Relaxed structures from a DFT study of the reaction SiMe3(NMe2) → SiMe3* + NMe2* (dissociative adsorption) on bare GaN(10-10)

They can include metastable forms and reference structures, such as a clean host or a free molecule. Learned potentials proposed many of the starting structures, and made any amorphous part.

A slab (48 Ga and 48 N atoms), relaxed in r2SCAN+rVV10 with the first 48 atoms held:
96
Lattice="10.8451 0 0 -4.9375 9.0948 0 0 0 27.5" pbc="T T F"
N 8.517 0.959 6
N 0.464 2.475 6
N 3.256 3.991 6
N 6.048 5.507 6
N -2.005 7.022 6
N 0.787 8.538 6
Ga 1.319 0.9 6.248
Ga 4.111 2.416 6.248
Ga 6.903 3.932 6.249
Ga -1.15 5.448 6.248
Ga 1.642 6.963 6.248
Ga 4.434 8.479 6.248
Ga 6.825 0.746 6.797
Ga -1.228 2.262 6.797
Ga 1.564 3.777 6.797
Ga 4.356 5.293 6.797
Ga -3.697 6.809 6.797
Ga -0.904 8.325 6.797
N 3.105 0.939 6.881
N 5.897 2.455 6.882
N -2.155 3.97 6.882
N 0.637 5.486 6.881
N 3.429 7.002 6.881
N -4.624 8.518 6.881
N 7.118 0.207 8.729
N -0.935 1.723 8.729
N 1.857 3.238 8.729
N 4.649 4.754 8.729
N -3.404 6.27 8.729
N -0.612 7.786 8.729
Ga -0.011 0.02 8.779
Ga 2.781 1.536 8.779
Ga 5.574 3.052 8.779
Ga -2.48 4.567 8.779
Ga 0.313 6.083 8.779
Ga 3.105 7.599 8.779
N 1.699 0.199 9.649
Ga 8.215 1.515 9.622
N 4.491 1.715 9.649
Ga 0.163 3.03 9.622
N 7.283 3.232 9.65
Ga 2.955 4.546 9.622
N -0.77 4.747 9.649
Ga 5.747 6.062 9.622
N 2.023 6.262 9.649
Ga -2.306 7.577 9.622
N 4.815 7.778 9.649
Ga 0.486 9.093 9.622
Ga 1.396 0.757 11.509
N 8.518 0.957 11.48
Ga 4.189 2.273 11.509
N 0.465 2.473 11.48
Ga 6.981 3.788 11.51
N 3.257 3.989 11.48
Ga -1.072 5.305 11.509
N 6.049 5.505 11.48
Ga 1.72 6.82 11.509
N -2.004 7.02 11.479
Ga 4.512 8.336 11.508
N 0.789 8.536 11.48
Ga 6.807 0.779 12.348
Ga -1.246 2.295 12.348
Ga 1.546 3.811 12.347
Ga 4.339 5.327 12.347
Ga -3.714 6.843 12.348
Ga -0.923 8.358 12.347
N 3.091 0.964 12.4
N 5.884 2.48 12.4
N -2.169 3.997 12.4
N 0.622 5.512 12.4
N 3.414 7.028 12.4
N -4.639 8.544 12.4
N 7.132 0.181 14.243
N -0.921 1.697 14.243
N 1.87 3.214 14.243
N 4.663 4.729 14.243
N -3.39 6.246 14.242
N -0.599 7.759 14.243
Ga 2.797 1.506 14.334
Ga 5.59 3.021 14.333
Ga -2.462 4.538 14.333
Ga 0.33 6.053 14.333
Ga 3.121 7.569 14.333
Ga -4.932 9.085 14.333
Ga 5.345 0.142 14.874
Ga 8.137 1.659 14.875
Ga 0.083 3.176 14.873
Ga 2.876 4.692 14.874
Ga 5.667 6.209 14.873
Ga -2.386 7.724 14.873
N 1.697 0.202 15.13
N 4.49 1.716 15.13
N 7.283 3.234 15.128
N -0.77 4.75 15.13
N 2.021 6.266 15.13
N 4.813 7.782 15.129

A slab (5 C, 48 Ga, 15 H, 49 N and 1 Si atoms), relaxed in r2SCAN+rVV10 with the first 48 atoms held:
118
Lattice="10.8451 0 0 -4.9375 9.0948 0 0 0 27.5" pbc="T T F"
N 8.517 0.959 6
N 0.464 2.475 6
N 3.256 3.991 6
N 6.048 5.507 6
N -2.005 7.022 6
N 0.787 8.538 6
Ga 1.319 0.9 6.248
Ga 4.111 2.416 6.248
Ga 6.903 3.932 6.249
Ga -1.15 5.448 6.248
Ga 1.642 6.963 6.248
Ga 4.434 8.479 6.248
Ga 6.825 0.746 6.797
Ga -1.228 2.262 6.797
Ga 1.564 3.777 6.797
Ga 4.356 5.293 6.797
Ga -3.697 6.809 6.797
Ga -0.904 8.325 6.797
N 3.105 0.939 6.881
N 5.897 2.455 6.882
N -2.155 3.97 6.882
N 0.637 5.486 6.881
N 3.429 7.002 6.881
N -4.624 8.518 6.881
N 7.118 0.207 8.729
N -0.935 1.723 8.729
N 1.857 3.238 8.729
N 4.649 4.754 8.729
N -3.404 6.27 8.729
N -0.612 7.786 8.729
Ga -0.011 0.02 8.779
Ga 2.781 1.536 8.779
Ga 5.574 3.052 8.779
Ga -2.48 4.567 8.779
Ga 0.313 6.083 8.779
Ga 3.105 7.599 8.779
N 1.699 0.199 9.649
Ga 8.215 1.515 9.622
N 4.491 1.715 9.649
Ga 0.163 3.03 9.622
N 7.283 3.232 9.65
Ga 2.955 4.546 9.622
N -0.77 4.747 9.649
Ga 5.747 6.062 9.622
N 2.023 6.262 9.649
Ga -2.306 7.577 9.622
N 4.815 7.778 9.649
Ga 0.486 9.093 9.622
Ga 1.4 0.753 11.508
N 8.503 0.955 11.489
Ga 4.19 2.27 11.505
N 0.465 2.468 11.477
Ga 6.982 3.784 11.507
N 3.257 3.988 11.478
Ga -1.076 5.311 11.504
N 6.052 5.503 11.476
Ga 1.718 6.825 11.503
N -1.994 7.032 11.488
Ga 4.508 8.343 11.506
N 0.789 8.535 11.479
Ga 9.597 2.291 12.337
Ga 1.545 3.807 12.339
Ga 4.34 5.328 12.338
Ga -3.711 6.843 12.336
Ga 6.787 0.763 12.387
N 3.093 0.964 12.396
N 5.884 2.478 12.392
N -2.166 3.997 12.399
N 0.623 5.511 12.395
N 3.414 7.029 12.398
Ga -0.899 8.367 12.384
N 6.204 8.542 12.401
N -0.918 1.697 14.238
N 1.868 3.207 14.232
N 4.668 4.73 14.23
N 7.451 6.241 14.235
N 7.099 0.178 14.277
Ga 2.823 1.504 14.317
Ga 5.579 3.002 14.307
Ga -2.463 4.536 14.326
Ga 0.324 6.065 14.305
Ga 3.113 7.581 14.314
N -0.579 7.785 14.267
Ga -4.929 9.084 14.33
Ga 8.133 1.65 14.845
Ga 2.881 4.681 14.846
Ga -2.374 7.716 14.84
Ga 0.083 3.181 14.858
Ga 5.663 6.211 14.856
N 1.707 0.195 15.122
N 4.483 1.743 15.141
N 7.281 3.228 15.116
N -0.768 4.757 15.135
N 2.025 6.254 15.122
N 4.807 7.783 15.139
Ga 5.357 0.11 15.165
H 0.223 6.688 16.881
H 2.403 7.666 16.963
H 6.303 2.786 17.217
N 0.606 8.754 17.22
H 7.567 0.311 17.273
H 2.6 0.756 17.283
H -1.203 7.649 17.367
H 3.081 2.421 17.468
C -0.131 7.497 17.521
C 2.044 8.523 17.534
C 3.12 1.445 17.954
C 6.056 2.458 18.23
Si 4.896 1.013 18.301
H 0.022 7.204 18.563
H 2.18 8.326 18.601
H 5.568 3.295 18.741
H 6.99 2.26 18.763
H 2.568 1.493 18.897
C 4.949 0.327 20.05
H -0.759 8.669 20.232
H 0.975 9.005 20.349
H 4.74 1.162 20.726

A slab (5 C, 48 Ga, 15 H, 49 N and 1 Si atoms), relaxed in r2SCAN+rVV10 with the first 48 atoms held:
118
Lattice="10.8451 0 0 -4.9375 9.0948 0 0 0 27.5" pbc="T T F"
N 8.517 0.959 6
N 0.464 2.475 6
N 3.256 3.991 6
N 6.048 5.507 6
N -2.005 7.022 6
N 0.787 8.538 6
Ga 1.319 0.9 6.248
Ga 4.111 2.416 6.248
Ga 6.903 3.932 6.249
Ga -1.15 5.448 6.248
Ga 1.642 6.963 6.248
Ga 4.434 8.479 6.248
Ga 6.825 0.746 6.797
Ga -1.228 2.262 6.797
Ga 1.564 3.777 6.797
Ga 4.356 5.293 6.797
Ga -3.697 6.809 6.797
Ga -0.904 8.325 6.797
N 3.105 0.939 6.881
N 5.897 2.455 6.882
N -2.155 3.97 6.882
N 0.637 5.486 6.881
N 3.429 7.002 6.881
N -4.624 8.518 6.881
N 7.118 0.207 8.729
N -0.935 1.723 8.729
N 1.857 3.238 8.729
N 4.649 4.754 8.729
N -3.404 6.27 8.729
N -0.612 7.786 8.729
Ga -0.011 0.02 8.779
Ga 2.781 1.536 8.779
Ga 5.574 3.052 8.779
Ga -2.48 4.567 8.779
Ga 0.313 6.083 8.779
Ga 3.105 7.599 8.779
N 1.699 0.199 9.649
Ga 8.215 1.515 9.622
N 4.491 1.715 9.649
Ga 0.163 3.03 9.622
N 7.283 3.232 9.65
Ga 2.955 4.546 9.622
N -0.77 4.747 9.649
Ga 5.747 6.062 9.622
N 2.023 6.262 9.649
Ga -2.306 7.577 9.622
N 4.815 7.778 9.649
Ga 0.486 9.093 9.622
Ga 1.393 0.761 11.503
N 8.528 0.969 11.489
Ga 4.186 2.28 11.504
N 0.464 2.471 11.479
Ga 6.984 3.784 11.507
N 3.243 3.987 11.487
Ga -1.071 5.3 11.507
N 6.048 5.501 11.476
Ga 1.721 6.816 11.507
N -2.003 7.019 11.477
Ga 4.507 8.344 11.506
N 0.794 8.536 11.476
Ga 6.814 0.781 12.342
Ga 4.334 5.324 12.336
Ga 7.128 6.841 12.335
Ga -0.917 8.357 12.334
N 3.093 0.963 12.392
Ga -1.223 2.303 12.39
N 5.88 2.479 12.4
Ga 1.525 3.797 12.381
N 8.675 3.994 12.392
N 0.624 5.512 12.395
N 3.416 7.03 12.405
N 6.205 8.544 12.399
N 7.132 0.184 14.24
N 4.661 4.735 14.235
N 7.452 6.244 14.229
N -0.59 7.759 14.228
Ga -0.002 0.003 14.314
Ga 2.796 1.52 14.301
N -0.908 1.718 14.279
Ga 5.592 3.027 14.327
N 1.846 3.212 14.263
Ga -2.447 4.531 14.313
Ga 0.317 6.027 14.318
Ga 3.115 7.568 14.333
Ga 2.869 4.689 14.842
Ga -2.378 7.717 14.833
Ga 5.343 0.148 14.851
Ga 8.139 1.667 14.869
Ga 5.668 6.213 14.854
N 1.706 0.199 15.115
N 4.485 1.719 15.134
N 7.277 3.248 15.131
N -0.779 4.747 15.12
N 2.013 6.262 15.143
N 4.814 7.787 15.146
Ga 0.113 3.124 15.155
H 8.975 0.45 16.722
H 2.365 1.775 16.987
H 2.532 3.543 17.076
H 8.341 2.1 17.224
N 0.546 2.837 17.3
H 0.645 4.959 17.278
H -3.908 8.817 17.255
C 8.86 1.186 17.534
C 2.01 2.673 17.487
H -0.905 4.318 17.789
C 0.171 4.17 17.863
H 8.226 0.703 18.285
Si -0.302 1.521 18.258
C -4.222 9.07 18.271
H 2.265 2.633 18.553
H 6.006 8.256 18.66
H 1.602 0.066 18.902
H 0.497 4.24 18.903
C -0.516 2.121 20.017
H -1.223 2.946 20.11
H 0.426 2.425 20.479
H 9.94 1.283 20.602

A slab (5 C, 48 Ga, 15 H, 49 N and 1 Si atoms), relaxed in r2SCAN+rVV10 with the first 48 atoms held:
118
Lattice="10.8451 0 0 -4.9375 9.0948 0 0 0 27.5" pbc="T T F"
N 8.517 0.959 6
N 0.464 2.475 6
N 3.256 3.991 6
N 6.048 5.507 6
N -2.005 7.022 6
N 0.787 8.538 6
Ga 1.319 0.9 6.248
Ga 4.111 2.416 6.248
Ga 6.903 3.932 6.249
Ga -1.15 5.448 6.248
Ga 1.642 6.963 6.248
Ga 4.434 8.479 6.248
Ga 6.825 0.746 6.797
Ga -1.228 2.262 6.797
Ga 1.564 3.777 6.797
Ga 4.356 5.293 6.797
Ga -3.697 6.809 6.797
Ga -0.904 8.325 6.797
N 3.105 0.939 6.881
N 5.897 2.455 6.882
N -2.155 3.97 6.882
N 0.637 5.486 6.881
N 3.429 7.002 6.881
N -4.624 8.518 6.881
N 7.118 0.207 8.729
N -0.935 1.723 8.729
N 1.857 3.238 8.729
N 4.649 4.754 8.729
N -3.404 6.27 8.729
N -0.612 7.786 8.729
Ga -0.011 0.02 8.779
Ga 2.781 1.536 8.779
Ga 5.574 3.052 8.779
Ga -2.48 4.567 8.779
Ga 0.313 6.083 8.779
Ga 3.105 7.599 8.779
N 1.699 0.199 9.649
Ga 8.215 1.515 9.622
N 4.491 1.715 9.649
Ga 0.163 3.03 9.622
N 7.283 3.232 9.65
Ga 2.955 4.546 9.622
N -0.77 4.747 9.649
Ga 5.747 6.062 9.622
N 2.023 6.262 9.649
Ga -2.306 7.577 9.622
N 4.815 7.778 9.649
Ga 0.486 9.093 9.622
Ga 1.393 0.764 11.505
N 8.519 0.956 11.481
Ga 4.191 2.268 11.507
N 0.449 2.471 11.49
Ga 6.983 3.786 11.506
N 3.256 3.984 11.475
Ga -1.072 5.299 11.508
N 6.05 5.504 11.477
Ga 1.715 6.828 11.504
N -1.999 7.019 11.476
Ga 4.511 8.34 11.504
N 0.798 8.549 11.489
Ga 1.542 3.808 12.335
Ga 4.335 5.326 12.334
Ga -3.711 6.844 12.337
Ga -0.917 8.36 12.339
Ga 6.832 0.786 12.389
N 3.088 0.963 12.401
Ga 9.579 2.279 12.389
N 5.886 2.477 12.39
N -2.169 3.993 12.397
N 0.625 5.514 12.4
N 3.412 7.029 12.392
N -4.638 8.546 12.397
N 1.871 3.215 14.234
N 4.658 4.72 14.222
N -3.381 6.245 14.226
N -0.6 7.765 14.236
N 7.15 0.206 14.281
Ga 2.801 1.508 14.329
N 9.894 1.695 14.285
Ga 5.609 3.016 14.303
Ga 8.372 4.518 14.316
Ga 0.325 6.056 14.327
Ga 3.116 7.58 14.308
Ga 5.906 9.093 14.315
Ga 0.079 3.176 14.841
Ga 2.876 4.695 14.849
Ga 5.676 6.187 14.836
Ga 5.352 0.146 14.858
Ga -2.389 7.728 14.854
N 1.691 0.206 15.144
N 4.492 1.725 15.128
N 7.265 3.254 15.136
N -0.774 4.753 15.127
N 2.024 6.269 15.133
N 4.82 7.757 15.097
Ga 8.153 1.624 15.168
H 1.749 7.974 16.883
H 10.438 0.563 17.015
H 5.531 2.702 17.232
H 0.215 8.844 17.222
N 8.492 1.374 17.287
H -0.84 2.859 17.297
H 8.355 3.49 17.29
H 4.269 8.465 17.377
C 9.545 0.375 17.616
C 1.201 8.571 17.622
C 8.998 2.713 17.696
C 5.861 2.478 18.247
Si 6.992 1.01 18.268
H 0.996 7.886 18.45
H 9.819 0.454 18.672
H 6.321 3.367 18.683
H 4.976 2.23 18.841
H 9.068 2.787 18.786
C 7.535 0.664 20.026
H 3.135 8.814 20.12
H 8.151 1.453 20.461
H 6.632 0.587 20.638

A slab (5 C, 48 Ga, 15 H, 49 N and 1 Si atoms), relaxed in r2SCAN+rVV10 with the first 48 atoms held:
118
Lattice="10.8451 0 0 -4.9375 9.0948 0 0 0 27.5" pbc="T T F"
N 8.517 0.959 6
N 0.464 2.475 6
N 3.256 3.991 6
N 6.048 5.507 6
N -2.005 7.022 6
N 0.787 8.538 6
Ga 1.319 0.9 6.248
Ga 4.111 2.416 6.248
Ga 6.903 3.932 6.249
Ga -1.15 5.448 6.248
Ga 1.642 6.964 6.248
Ga 4.434 8.479 6.248
Ga 6.825 0.746 6.797
Ga -1.228 2.262 6.797
Ga 1.564 3.777 6.797
Ga 4.356 5.293 6.797
Ga -3.697 6.809 6.797
Ga -0.904 8.325 6.797
N 3.105 0.939 6.881
N 5.898 2.455 6.882
N -2.156 3.97 6.882
N 0.637 5.486 6.881
N 3.429 7.002 6.882
N -4.624 8.518 6.882
N 7.118 0.207 8.729
N -0.935 1.723 8.729
N 1.857 3.238 8.729
N 4.649 4.754 8.729
N -3.404 6.27 8.729
N -0.612 7.786 8.729
Ga -0.011 0.02 8.779
Ga 2.781 1.536 8.779
Ga 5.574 3.052 8.779
Ga -2.48 4.567 8.779
Ga 0.313 6.083 8.779
Ga 3.105 7.599 8.779
N 1.699 0.199 9.649
Ga 8.215 1.515 9.622
N 4.491 1.715 9.649
Ga 0.162 3.03 9.622
N 7.283 3.232 9.65
Ga 2.955 4.546 9.622
N -0.77 4.747 9.649
Ga 5.746 6.062 9.622
N 2.023 6.262 9.649
Ga -2.306 7.578 9.622
N 4.815 7.778 9.649
Ga 0.486 9.093 9.622
Ga 1.4 0.753 11.506
N 8.503 0.956 11.487
Ga 4.19 2.271 11.505
N 0.465 2.47 11.476
Ga 6.982 3.784 11.509
N 3.257 3.989 11.478
Ga -1.076 5.312 11.506
N 6.053 5.503 11.477
Ga 1.717 6.824 11.503
N -1.994 7.032 11.49
Ga 4.508 8.343 11.504
N 0.789 8.534 11.479
Ga 9.596 2.292 12.336
Ga 1.544 3.81 12.338
Ga 4.342 5.326 12.339
Ga -3.71 6.843 12.338
Ga 6.787 0.765 12.384
N 3.093 0.963 12.392
N 5.882 2.479 12.397
N -2.167 3.998 12.401
N 0.622 5.513 12.398
N 3.415 7.027 12.394
Ga -0.898 8.367 12.388
N 6.204 8.541 12.399
N -0.916 1.699 14.234
N 1.867 3.21 14.23
N 4.669 4.729 14.232
N 7.452 6.242 14.238
N 7.101 0.18 14.266
Ga 2.819 1.504 14.307
Ga 5.578 2.999 14.317
Ga 8.381 4.535 14.33
Ga 0.323 6.066 14.314
Ga 3.114 7.58 14.304
N -0.578 7.787 14.277
Ga -4.931 9.084 14.326
Ga 8.136 1.648 14.84
Ga 2.882 4.681 14.846
Ga -2.376 7.721 14.845
Ga 0.082 3.182 14.855
Ga 5.663 6.211 14.858
N 1.703 0.201 15.117
N 4.472 1.737 15.14
N 7.283 3.223 15.123
N -0.769 4.756 15.139
N 2.029 6.257 15.121
N 4.805 7.784 15.134
Ga 5.366 0.115 15.165
H 2.658 8.021 16.877
H 0.659 6.71 16.963
H 2.604 0.776 17.221
N 0.71 8.81 17.221
H 6.327 2.783 17.31
H -0.929 7.455 17.275
H 7.553 0.645 17.365
H 4.659 3.266 17.441
C 0.131 7.474 17.535
C 2.167 8.754 17.518
C 5.448 2.717 17.956
C 3.015 0.792 18.234
Si 4.858 0.988 18.304
H 0.225 7.253 18.602
H 2.333 8.466 18.56
H 2.574 1.646 18.759
H -2.257 8.986 18.754
H 5.676 3.219 18.902
C 5.411 0.574 20.052
H 6.461 0.814 20.231
H 0.302 8.634 20.351
H 4.822 1.202 20.728

A slab (5 C, 48 Ga, 15 H, 49 N and 1 Si atoms), relaxed in r2SCAN+rVV10 with the first 48 atoms held:
118
Lattice="10.8451 0 0 -4.9375 9.0948 0 0 0 27.5" pbc="T T F"
N 8.517 0.959 6
N 0.464 2.475 6
N 3.256 3.991 6
N 6.048 5.507 6
N -2.005 7.022 6
N 0.787 8.538 6
Ga 1.319 0.9 6.248
Ga 4.111 2.416 6.248
Ga 6.903 3.932 6.249
Ga -1.15 5.448 6.248
Ga 1.642 6.963 6.248
Ga 4.434 8.479 6.248
Ga 6.825 0.746 6.797
Ga -1.228 2.262 6.797
Ga 1.564 3.777 6.797
Ga 4.356 5.293 6.797
Ga -3.697 6.809 6.797
Ga -0.904 8.325 6.797
N 3.105 0.939 6.881
N 5.897 2.455 6.882
N -2.155 3.97 6.882
N 0.637 5.486 6.881
N 3.429 7.002 6.881
N -4.624 8.518 6.881
N 7.118 0.207 8.729
N -0.935 1.723 8.729
N 1.857 3.238 8.729
N 4.649 4.754 8.729
N -3.404 6.27 8.729
N -0.612 7.786 8.729
Ga -0.011 0.02 8.779
Ga 2.781 1.536 8.779
Ga 5.574 3.052 8.779
Ga -2.48 4.567 8.779
Ga 0.313 6.083 8.779
Ga 3.105 7.599 8.779
N 1.699 0.199 9.649
Ga 8.215 1.515 9.622
N 4.491 1.715 9.649
Ga 0.163 3.03 9.622
N 7.283 3.232 9.65
Ga 2.955 4.546 9.622
N -0.77 4.747 9.649
Ga 5.747 6.062 9.622
N 2.023 6.262 9.649
Ga -2.306 7.577 9.622
N 4.815 7.778 9.649
Ga 0.486 9.093 9.622
Ga 1.407 0.757 11.513
N 8.503 0.959 11.484
Ga 4.185 2.28 11.498
N 0.468 2.468 11.477
Ga 6.975 3.78 11.513
N 3.256 3.991 11.476
Ga -1.079 5.311 11.502
N 6.052 5.499 11.477
Ga 1.719 6.822 11.504
N -1.997 7.034 11.483
Ga 4.51 8.345 11.502
N 0.789 8.535 11.472
Ga 9.596 2.29 12.338
Ga 1.543 3.814 12.341
Ga 4.337 5.331 12.341
Ga -3.709 6.842 12.338
Ga 6.791 0.755 12.384
N 3.115 0.974 12.425
N 5.862 2.466 12.425
N 8.672 3.993 12.395
N 0.615 5.512 12.386
N 3.419 7.034 12.386
Ga -0.894 8.359 12.382
N -4.634 8.545 12.395
N 7.095 0.204 14.246
N -0.917 1.696 14.236
N 1.883 3.2 14.225
N 4.667 4.712 14.224
N 7.454 6.24 14.236
N -0.597 7.804 14.244
Ga 2.797 1.488 14.311
Ga 5.605 3.013 14.31
Ga -2.461 4.534 14.322
Ga 0.318 6.079 14.307
Ga 3.105 7.592 14.309
Ga -4.93 9.081 14.321
Ga 0.09 3.178 14.844
Ga 5.662 6.204 14.844
Ga 8.14 1.644 14.864
Ga 2.876 4.69 14.865
Ga -2.373 7.712 14.863
N 1.702 0.194 15.121
N 7.286 3.226 15.121
N -0.764 4.75 15.11
N 2.02 6.265 15.063
N 4.81 7.776 15.111
N 4.48 1.737 15.322
Ga 0.506 9.055 15.263
H 2.267 3.936 16.947
H 3.851 4.795 16.939
Si 4.226 2.215 17.034
N 0.809 8.481 17.014
H 7.701 0.181 17.119
H -0.95 7.317 17.119
C 3.323 3.881 17.242
H 0.541 6.382 17.27
H 2.691 7.523 17.296
H 2.127 0.958 17.472
H 6.375 3.369 17.507
C 0.072 7.345 17.522
C 2.159 8.457 17.532
C 3.082 1.09 17.983
C 5.799 2.566 17.97
H 6.445 1.698 18.058
H 3.511 0.108 18.158
H 3.267 3.995 18.332
H -0.028 7.4 18.617
H 2.162 8.586 18.625
H 2.897 1.551 18.959
H 5.519 2.875 18.983

A slab (5 C, 48 Ga, 15 H, 49 N and 1 Si atoms), relaxed in r2SCAN+rVV10 with the first 48 atoms held:
118
Lattice="10.8451 0 0 -4.9375 9.0948 0 0 0 27.5" pbc="T T F"
N 8.517 0.959 6
N 0.464 2.475 6
N 3.256 3.991 6
N 6.048 5.507 6
N -2.005 7.022 6
N 0.787 8.538 6
Ga 1.319 0.9 6.248
Ga 4.111 2.416 6.248
Ga 6.903 3.932 6.249
Ga -1.15 5.448 6.248
Ga 1.642 6.963 6.248
Ga 4.434 8.479 6.248
Ga 6.825 0.746 6.797
Ga -1.228 2.262 6.797
Ga 1.564 3.777 6.797
Ga 4.356 5.293 6.797
Ga -3.697 6.809 6.797
Ga -0.904 8.325 6.797
N 3.105 0.939 6.881
N 5.897 2.455 6.882
N -2.155 3.97 6.882
N 0.637 5.486 6.881
N 3.429 7.002 6.881
N -4.624 8.518 6.881
N 7.118 0.207 8.729
N -0.935 1.723 8.729
N 1.857 3.238 8.729
N 4.649 4.754 8.729
N -3.404 6.27 8.729
N -0.612 7.786 8.729
Ga -0.011 0.02 8.779
Ga 2.781 1.536 8.779
Ga 5.574 3.052 8.779
Ga -2.48 4.567 8.779
Ga 0.313 6.083 8.779
Ga 3.105 7.599 8.779
N 1.699 0.199 9.649
Ga 8.215 1.515 9.622
N 4.491 1.715 9.649
Ga 0.163 3.03 9.622
N 7.283 3.232 9.65
Ga 2.955 4.546 9.622
N -0.77 4.747 9.649
Ga 5.747 6.062 9.622
N 2.023 6.262 9.649
Ga -2.306 7.577 9.622
N 4.815 7.778 9.649
Ga 0.486 9.093 9.622
Ga 1.388 0.764 11.505
N 8.518 0.958 11.48
Ga 4.188 2.281 11.493
N 0.454 2.471 11.484
Ga 6.985 3.782 11.511
N 3.251 3.988 11.477
Ga -1.075 5.298 11.504
N 6.047 5.498 11.48
Ga 1.718 6.829 11.503
N -2.001 7.023 11.479
Ga 4.514 8.344 11.507
N 0.797 8.548 11.484
Ga 1.533 3.812 12.338
Ga 4.331 5.331 12.338
Ga 7.128 6.844 12.339
Ga -0.909 8.351 12.334
Ga 6.837 0.779 12.389
N 3.108 0.969 12.411
Ga 9.583 2.277 12.403
N 5.865 2.465 12.407
N -2.166 3.993 12.384
N 0.621 5.52 12.397
N 3.412 7.031 12.393
N -4.632 8.548 12.397
N 1.871 3.219 14.236
N 4.65 4.711 14.233
N -3.381 6.23 14.222
N -0.606 7.776 14.246
Ga 10.831 0.014 14.336
N 7.133 0.208 14.259
Ga 2.749 1.504 14.273
N 9.9 1.701 14.263
Ga 5.657 3.053 14.282
Ga 8.383 4.501 14.314
Ga 0.323 6.049 14.326
Ga 3.119 7.59 14.319
Ga 5.68 6.183 14.848
Ga -2.401 7.705 14.85
Ga 5.395 0.085 14.886
Ga 0.065 3.16 14.879
Ga 2.862 4.712 14.853
N 1.707 0.195 15.124
N 7.292 3.23 15.096
N -0.771 4.753 15.123
N 2.015 6.284 15.127
N 4.83 7.753 15.08
N 4.48 1.726 15.225
Ga 8.164 1.576 15.28
Si 4.281 1.937 16.996
N 8.249 1.136 17.097
H 1.793 1.645 17.091
H 2.978 8.15 17.091
H 2.223 3.374 17.21
H 6.385 3.208 17.364
H 4.979 4.283 17.383
H -0.872 8.572 17.418
H 0.844 9.094 17.45
C 2.521 2.356 17.486
H 8.759 3.141 17.466
C 4.752 0.274 17.724
C 5.348 3.295 17.684
C 3.484 8.92 17.677
H 4.539 8.612 17.757
C 8.903 2.147 17.901
H -0.853 1.975 18.007
H 2.473 2.324 18.58
H 3.058 8.904 18.693
H 4.746 0.29 18.817
H 5.295 3.258 18.777
H 8.494 2.166 18.923

A slab (5 C, 48 Ga, 15 H, 49 N and 1 Si atoms), relaxed in r2SCAN+rVV10 with the first 48 atoms held:
118
Lattice="10.8451 0 0 -4.9375 9.0948 0 0 0 27.5" pbc="T T F"
N 8.517 0.959 6
N 0.464 2.475 6
N 3.256 3.991 6
N 6.048 5.507 6
N -2.005 7.022 6
N 0.787 8.538 6
Ga 1.319 0.9 6.248
Ga 4.111 2.416 6.248
Ga 6.903 3.932 6.249
Ga -1.15 5.448 6.248
Ga 1.642 6.963 6.248
Ga 4.434 8.479 6.248
Ga 6.825 0.746 6.797
Ga -1.228 2.262 6.797
Ga 1.564 3.777 6.797
Ga 4.356 5.293 6.797
Ga -3.697 6.809 6.797
Ga -0.904 8.325 6.797
N 3.105 0.939 6.881
N 5.897 2.455 6.882
N -2.155 3.97 6.882
N 0.637 5.486 6.881
N 3.429 7.002 6.881
N -4.624 8.518 6.881
N 7.118 0.207 8.729
N -0.935 1.723 8.729
N 1.857 3.238 8.729
N 4.649 4.754 8.729
N -3.404 6.27 8.729
N -0.612 7.786 8.729
Ga -0.011 0.02 8.779
Ga 2.781 1.536 8.779
Ga 5.574 3.052 8.779
Ga -2.48 4.567 8.779
Ga 0.313 6.083 8.779
Ga 3.105 7.599 8.779
N 1.699 0.199 9.649
Ga 8.215 1.515 9.622
N 4.491 1.715 9.649
Ga 0.163 3.03 9.622
N 7.283 3.232 9.65
Ga 2.955 4.546 9.622
N -0.77 4.747 9.649
Ga 5.747 6.062 9.622
N 2.023 6.262 9.649
Ga -2.306 7.577 9.622
N 4.815 7.778 9.649
Ga 0.486 9.093 9.622
Ga 1.388 0.764 11.505
N 8.519 0.958 11.479
Ga 4.187 2.28 11.493
N 0.454 2.471 11.483
Ga 6.985 3.781 11.511
N 3.251 3.988 11.477
Ga -1.075 5.298 11.505
N 6.047 5.498 11.479
Ga 1.719 6.828 11.503
N -2.001 7.022 11.479
Ga 4.514 8.343 11.508
N 0.798 8.548 11.483
Ga 1.533 3.812 12.338
Ga 4.331 5.33 12.338
Ga 7.128 6.843 12.34
Ga -0.909 8.351 12.334
Ga 6.837 0.779 12.389
N 3.108 0.968 12.411
Ga 9.583 2.276 12.404
N 5.865 2.464 12.407
N -2.166 3.992 12.383
N 0.621 5.519 12.396
N 3.413 7.03 12.393
N -4.632 8.547 12.398
N 1.871 3.217 14.235
N 4.65 4.71 14.234
N -3.38 6.229 14.222
N -0.605 7.775 14.245
Ga 10.832 0.013 14.335
N 7.135 0.206 14.257
Ga 2.75 1.502 14.273
N 9.9 1.7 14.263
Ga 5.658 3.052 14.283
Ga 8.383 4.5 14.314
Ga 0.323 6.048 14.325
Ga 3.121 7.588 14.318
Ga 5.681 6.182 14.848
Ga 5.397 0.083 14.884
Ga 0.066 3.159 14.879
Ga 2.862 4.71 14.854
Ga -2.4 7.704 14.85
N 1.707 0.194 15.124
N 7.293 3.228 15.095
N -0.77 4.752 15.122
N 2.016 6.282 15.126
N 4.831 7.751 15.079
N 4.482 1.723 15.224
Ga 8.165 1.574 15.279
Si 4.278 1.928 16.994
N 8.25 1.128 17.094
H 1.785 1.695 17.061
H 2.941 8.147 17.078
H 2.25 3.413 17.212
H 6.418 3.105 17.435
H 5.071 4.249 17.36
H -0.949 8.571 17.414
C 2.524 2.384 17.473
H 8.799 3.121 17.472
H 0.781 9.032 17.46
C 4.697 0.251 17.723
C 5.373 3.252 17.701
C 3.455 8.907 17.671
H 4.504 8.58 17.76
C 8.93 2.122 17.898
H -0.828 1.93 17.99
H 2.463 2.334 18.565
H 3.019 8.894 18.683
H 4.683 0.272 18.817
H 5.265 3.243 18.79
H 8.532 2.141 18.924
